Relaxed surfaces of ZnLiS6Cd2InMg (P2/m)

Miller indices refer to the conventional cell with roughly a = 7.0 Å, b = 4.0 Å, c = 19.6 Å, beta = 90.2°. A slab's termination, or an adsorbate's site, needn't be the most stable one. Unless it was free, the lattice is the bulk crystal's, which may come from another functional.

A (001) slab (4 Cd, 2 In, 2 Li, 2 Mg, 12 S and 2 Zn atoms), relaxed in r2SCAN+rVV10:
24
Lattice="3.9991 0 0 0 7.0367 0 0 0 30.8579" pbc="T T F"
S 2 2.317 7.198
S 0 5.873 7.196
In 0 3.571 7.958
Mg 2 6.995 7.975
S 2 0.035 10.449
S 0 3.515 10.505
Cd 0 1.163 11.433
Cd 2 4.772 11.386
S 2 4.709 13.915
S 0 1.081 13.968
Li 2 2.314 14.392
Zn 0 5.855 14.413
Zn 0 1.182 16.445
Li 2 4.723 16.466
S 2 2.327 16.943
S 0 5.955 16.89
Cd 0 5.874 19.425
Cd 2 2.264 19.472
S 0 3.522 20.353
S 2 7.002 20.409
Mg 2 0.042 22.883
In 0 3.466 22.9
S 0 1.164 23.662
S 2 4.72 23.66

A (001) slab (8 Cd, 4 In, 4 Li, 4 Mg, 24 S and 4 Zn atoms), relaxed in r2SCAN+rVV10 with the first 24 atoms held:
48
Lattice="3.9991 0 0 0 7.0367 0 0 0 50.3886" pbc="T T F"
Zn 0 1.182 16.443
Li 2 4.724 16.469
S 2 2.327 16.938
S 0 5.957 16.893
Cd 0 5.879 19.428
Cd 2 2.265 19.466
S 0 3.522 20.344
S 2 7.006 20.414
Mg 2 0.044 22.887
In 0 3.471 22.889
S 2 4.721 23.646
S 0 1.171 23.668
S 2 2.412 26.743
S 0 5.962 26.721
Mg 2 0.053 27.502
In 0 3.662 27.5
S 2 0.127 29.974
S 0 3.611 30.045
Cd 2 4.869 30.923
Cd 0 1.254 30.96
S 0 1.176 33.496
S 2 4.806 33.451
Li 2 2.409 33.92
Zn 0 5.951 33.946
S 2 2.317 7.198
S 0 5.873 7.196
In 0 3.571 7.958
Mg 2 6.995 7.975
S 2 0.035 10.449
S 0 3.515 10.505
Cd 0 1.163 11.433
Cd 2 4.772 11.386
S 2 4.709 13.915
S 0 1.081 13.968
Li 2 2.314 14.392
Zn 0 5.855 14.413
Zn 0 1.278 35.976
Li 2 4.82 35.997
S 0 6.052 36.42
S 2 2.424 36.474
Cd 2 2.361 39.002
Cd 0 5.971 38.955
S 2 0.062 39.94
S 0 3.619 39.884
Mg 2 0.138 42.413
In 0 3.562 42.431
S 0 1.261 43.193
S 2 4.816 43.19
